Relaxed structures: P63/mmc WS2(0001) on Fm-3m NaF(100)

6 cells of WS2(0001) on 5 of NaF(100), with [11-20] along [011]; the film is strained by +1.5% and −2.4% in the plane and +0.8% along its normal. The learned potential PET-MAD placed the film on the substrate, for up to three pairs of terminations. DFT then relaxed up to 6 Å on each side of the interface, with the rest of the substrate held and the rest of the film rigid, and the same atoms of each slab alone.

The interface (40 F, 40 Na, 48 S and 24 W atoms), relaxed in r2SCAN+rVV10:
152
Lattice="3.2144 0 0 0 16.0719 0 0 0 56" pbc="T T F"
Na 1.608 1.605 7.645
F 0.002 3.213 7.609
Na 1.608 4.819 7.645
F 0.002 6.427 7.609
Na 1.608 8.033 7.645
F 0.002 9.641 7.609
Na 1.608 11.248 7.645
F 0.002 12.856 7.609
Na 1.608 14.462 7.645
F 0.002 16.07 7.609
Na 0.006 0.003 9.919
F 1.615 1.611 9.925
Na 0.006 3.217 9.919
F 1.615 4.825 9.925
Na 0.006 6.432 9.919
F 1.615 8.04 9.925
Na 0.006 9.646 9.919
F 1.615 11.254 9.925
Na 0.006 12.86 9.919
F 1.615 14.468 9.925
F 0 0 12.213
Na 1.607 1.607 12.213
F 0 3.214 12.213
Na 1.607 4.822 12.213
F 0 6.429 12.213
Na 1.607 8.036 12.213
F 0 9.643 12.213
Na 1.607 11.25 12.213
F 0 12.857 12.213
Na 1.607 14.465 12.213
Na 0 0 14.486
F 1.607 1.607 14.486
Na 0 3.214 14.486
F 1.607 4.822 14.486
Na 0 6.429 14.486
F 1.607 8.036 14.486
Na 0 9.643 14.486
F 1.607 11.25 14.486
Na 0 12.857 14.486
F 1.607 14.465 14.486
F 0 0 16.759
Na 1.607 1.607 16.759
F 0 3.214 16.759
Na 1.607 4.822 16.759
F 0 6.429 16.759
Na 1.607 8.036 16.759
F 0 9.643 16.759
Na 1.607 11.25 16.759
F 0 12.857 16.759
Na 1.607 14.465 16.759
Na 0.002 0.001 19.048
F 1.609 1.606 19.049
Na 0.002 3.212 19.046
F 1.609 4.821 19.044
Na 0.002 6.43 19.046
F 1.609 8.037 19.048
Na 0.002 9.643 19.047
F 1.609 11.249 19.044
Na 0.002 12.858 19.043
F 1.609 14.467 19.045
F 0.004 0.001 21.34
Na 1.61 1.604 21.341
F 0.002 3.209 21.331
Na 1.609 4.821 21.326
F 0.003 6.433 21.332
Na 1.611 8.039 21.34
F 0.003 9.644 21.337
Na 1.61 11.251 21.329
F 0.002 12.859 21.321
Na 1.609 14.466 21.332
F 1.618 1.601 23.643
Na 0.003 3.21 23.608
F 1.601 4.819 23.594
Na 0.003 6.433 23.61
F 1.619 8.043 23.638
Na 0.006 9.651 23.621
F 1.607 11.262 23.612
Na 0.002 12.86 23.591
F 1.61 14.458 23.618
Na 0.007 16.066 23.624
S 1.893 10.27 26.644
S 0.284 12.967 26.625
S 1.893 15.664 26.633
S 0.283 2.28 26.663
S 1.895 4.944 26.689
S 0.283 7.604 26.675
W 0.285 0.464 28.208
W 1.891 3.141 28.243
W 1.891 8.493 28.236
W 0.286 11.171 28.201
W 1.892 13.855 28.19
W 0.286 5.817 28.258
S 0.284 2.244 29.8
S 1.893 4.932 29.824
S 0.284 7.625 29.813
S 1.893 10.309 29.781
S 0.285 12.977 29.759
S 1.893 15.644 29.769
S 0.282 0.435 32.912
S 1.89 3.114 32.912
S 0.282 5.793 32.912
S 1.89 8.471 32.912
S 0.282 11.15 32.912
S 1.89 13.829 32.912
W 0.282 2.231 34.479
W 1.89 4.91 34.479
W 0.282 7.589 34.479
W 1.89 10.267 34.479
W 0.282 12.946 34.479
W 1.89 15.624 34.479
S 0.281 0.437 36.047
S 1.889 3.115 36.047
S 0.281 5.794 36.047
S 1.889 8.473 36.047
S 0.281 11.151 36.047
S 1.889 13.83 36.047
S 0.281 2.222 39.176
S 1.889 4.901 39.176
S 0.281 7.58 39.176
S 1.889 10.258 39.176
S 0.281 12.937 39.176
S 1.889 15.616 39.176
W 0.281 0.427 40.742
W 1.888 3.105 40.742
W 0.281 5.784 40.742
W 1.888 8.463 40.742
W 0.281 11.141 40.742
W 1.888 13.82 40.742
S 0.282 2.221 42.307
S 1.889 4.9 42.307
S 0.282 7.579 42.307
S 1.889 10.258 42.307
S 0.282 12.936 42.307
S 1.889 15.615 42.307
S 0.283 0.427 45.358
S 1.89 3.106 45.358
S 0.283 5.785 45.358
S 1.89 8.463 45.358
S 0.283 11.142 45.358
S 1.89 13.821 45.358
W 0.283 2.224 46.926
W 1.89 4.902 46.926
W 0.283 7.581 46.926
W 1.89 10.26 46.926
W 0.283 12.938 46.926
W 1.89 15.617 46.926
S 0.283 0.43 48.493
S 1.891 3.108 48.493
S 0.283 5.787 48.493
S 1.891 8.466 48.493
S 0.283 11.144 48.493
S 1.891 13.823 48.493

The strained slab of P63/mmc WS2(0001) alone (48 S and 24 W atoms), relaxed in r2SCAN+rVV10:
72
Lattice="3.2144 0 0 0 16.0719 0 0 0 35.84" pbc="T T F"
S 0.284 2.246 7.041
S 1.891 4.925 7.041
S 0.285 7.602 7.041
S 1.892 10.281 7.041
S 0.284 12.96 7.041
S 1.891 15.639 7.041
W 0.282 0.45 8.606
W 1.889 3.129 8.606
W 0.283 5.807 8.606
W 1.89 8.486 8.607
W 0.283 11.165 8.606
W 1.89 13.844 8.606
S 0.282 2.248 10.172
S 1.89 4.926 10.173
S 0.283 7.605 10.173
S 1.89 10.284 10.172
S 0.283 12.963 10.172
S 1.889 15.642 10.172
S 0.283 0.449 13.219
S 1.89 3.127 13.219
S 0.283 5.806 13.219
S 1.89 8.484 13.219
S 0.283 11.163 13.219
S 1.89 13.842 13.219
W 0.283 2.244 14.786
W 1.89 4.923 14.786
W 0.283 7.602 14.786
W 1.89 10.28 14.786
W 0.283 12.959 14.786
W 1.89 15.638 14.786
S 0.282 0.45 16.354
S 1.889 3.128 16.354
S 0.282 5.807 16.354
S 1.889 8.486 16.354
S 0.282 11.164 16.354
S 1.889 13.843 16.354
S 0.282 2.236 19.483
S 1.889 4.914 19.483
S 0.282 7.593 19.483
S 1.889 10.271 19.483
S 0.282 12.95 19.483
S 1.889 15.629 19.483
W 0.282 0.44 21.049
W 1.889 3.119 21.049
W 0.282 5.797 21.049
W 1.889 8.476 21.049
W 0.282 11.155 21.049
W 1.889 13.833 21.049
S 0.282 2.235 22.614
S 1.89 4.913 22.614
S 0.282 7.592 22.614
S 1.89 10.271 22.614
S 0.282 12.949 22.614
S 1.89 15.628 22.614
S 0.284 0.441 25.665
S 1.891 3.119 25.665
S 0.284 5.798 25.665
S 1.891 8.476 25.665
S 0.284 11.155 25.665
S 1.891 13.834 25.665
W 0.283 2.237 27.233
W 1.891 4.915 27.233
W 0.283 7.594 27.233
W 1.891 10.273 27.233
W 0.283 12.951 27.233
W 1.891 15.63 27.233
S 0.284 0.443 28.799
S 1.891 3.122 28.799
S 0.284 5.8 28.799
S 1.891 8.479 28.799
S 0.284 11.158 28.799
S 1.891 13.836 28.799
